Relaxed point defects in CoHf4As6O24 (R-3)

Each is one defect in a periodic cell, named by the atoms that it adds and removes. Nearby atoms may have rearranged, and its site needn't be the most stable one. Unless it was free, the lattice is the bulk crystal's, which may come from another functional.

One O vacancy (As24Co4Hf16O95, net moment 12 μB), relaxed in r2SCAN+U:
139
Lattice="-9.2123 -5.314 7.213 0.0065 -10.6401 -7.2137 -4.6219 -7.9652 21.6233" pbc="T T T"
O -0.955 -9.315 -2.975
O -2.908 -13.175 -1.935
O -0.737 -6.889 -1.901
As -1.41 -8.391 -1.637
O -3.108 -8.194 -1.578
Hf -4.607 -13.293 -0.81
Co -4.575 -7.993 0.003
O -3.792 -11.776 0.338
O -1.736 -5.386 0.321
O -6.295 -13.339 0.384
O -8.264 -14.753 1.581
O -4.05 -9.393 1.581
O -3.684 -6.794 1.558
As -7.263 -13.381 1.728
As -3.356 -10.947 1.705
As -2.688 -5.411 1.676
O -3.668 -4.084 1.893
O -8.225 -12.042 1.951
O -1.72 -10.815 1.968
O -1.706 -5.491 3.04
Hf -9.204 -15.95 3.111
O -3.585 -14.685 3.061
O -6.314 -13.502 3.112
O -3.961 -11.745 3.058
Hf -4.612 -7.981 3.118
O -7.46 -15.853 4.105
Hf -4.587 -13.317 4.097
O -2.897 -7.798 4.109
O -5.586 -6.584 4.142
O -5.293 -9.537 4.166
O -7.488 -10.557 5.308
O -5.377 -4.188 5.3
As -6.577 -15.852 5.533
As -5.852 -10.358 5.526
As -1.941 -7.862 5.493
As -6.042 -5.701 5.504
As -1.274 -2.334 5.47
O -5.474 -14.558 5.621
O -3.076 -13.519 5.608
O -7.726 -5.539 5.631
O -5.149 -11.913 5.651
Hf -9.207 -10.653 6.412
O -10.018 -17.396 6.786
O -7.579 -15.704 6.835
O -2.92 -7.915 6.829
O -5.53 -6.531 6.85
O -5.402 -9.521 6.884
O -10.207 -14.471 6.98
Co -4.589 -13.285 7.212
Co -9.183 -5.305 7.201
O -8.335 -12.088 7.61
O -8.411 -9.121 7.555
O -3.706 -4.105 7.558
Hf -4.612 -7.967 8.006
Hf -9.216 -15.988 8.077
O -4.069 -14.686 8.794
O -6.125 -13.059 8.812
O -3.676 -12.089 8.776
O -8.657 -6.717 8.769
As -7.956 -8.268 8.902
As -3.179 -4.924 8.899
O -8.19 -17.434 8.989
As -7.821 -12.919 8.952
O -3.643 -9.376 9.14
O -6.317 -8.082 9.126
O -3.841 -6.435 9.12
O -8.469 -14.431 9.188
Hf -4.626 -13.246 10.328
O -8.219 -12.03 10.326
O -8.512 -9.076 10.269
O -3.859 -16.989 10.361
O -5.571 -11.786 11.327
Hf -9.235 -10.617 11.301
O -9.941 -6.894 11.281
O -5.316 -14.781 11.383
O -9.963 -17.444 12.485
O -7.506 -15.796 12.506
O -10.153 -14.488 12.505
As -10.595 -18.97 12.67
As -5.867 -15.635 12.728
As -6.049 -11.01 12.739
O -5.449 -9.452 12.669
O -5.734 -6.652 12.744
O -5.189 -17.194 12.826
O -10.197 -11.773 12.844
O -7.737 -10.858 12.839
O -9.763 -9.186 12.82
Hf -9.215 -15.92 13.615
Hf -4.447 -7.953 13.577
O -10.071 -19.796 14.01
O -5.391 -14.83 14.098
O -5.545 -11.877 14.055
Co -9.205 -10.575 14.412
O -8.31 -17.377 14.774
O -10.94 -15.995 14.759
O -8.411 -14.429 14.788
O -3.763 -9.38 14.839
O -3.901 -6.492 14.869
Hf -4.615 -13.299 15.244
As -7.093 -8.048 15.779
O -8.215 -9.451 15.883
O -6.099 -18.346 15.994
O -8.651 -12.032 15.994
O -10.704 -10.384 15.969
As -7.791 -18.198 16.116
As -11.888 -16.023 16.117
As -7.961 -13.573 16.135
As -12.572 -21.541 16.171
O -8.444 -19.716 16.316
O -6.318 -13.414 16.355
O -6.226 -8.137 17.31
Hf -9.129 -10.52 17.444
O -8.195 -17.328 17.498
O -10.906 -16.131 17.479
O -8.524 -14.38 17.5
Hf -9.207 -15.944 18.512
O -9.87 -12.112 18.5
O -7.469 -10.423 18.528
O -10.177 -9.183 18.5
Hf -4.68 -7.958 18.477
O -12.135 -18.396 18.568
O -10.192 -19.822 19.716
O -12.07 -13.11 19.653
O -5.547 -11.869 19.697
As -11.162 -18.491 19.938
As -10.397 -12.928 19.853
As -6.523 -10.539 19.91
O -9.77 -14.498 20.014
O -5.559 -9.141 20.044
O -10.171 -17.104 20.067
O -10.042 -12.105 21.243
O -12.121 -18.513 21.291
O -7.498 -10.586 21.251
Hf -9.205 -10.599 22.404
O -10.742 -15.729 23.204
As -12.423 -15.547 23.381
O -10.934 -10.716 23.492
O -13.115 -17.044 23.561
O -12.786 -14.663 24.754
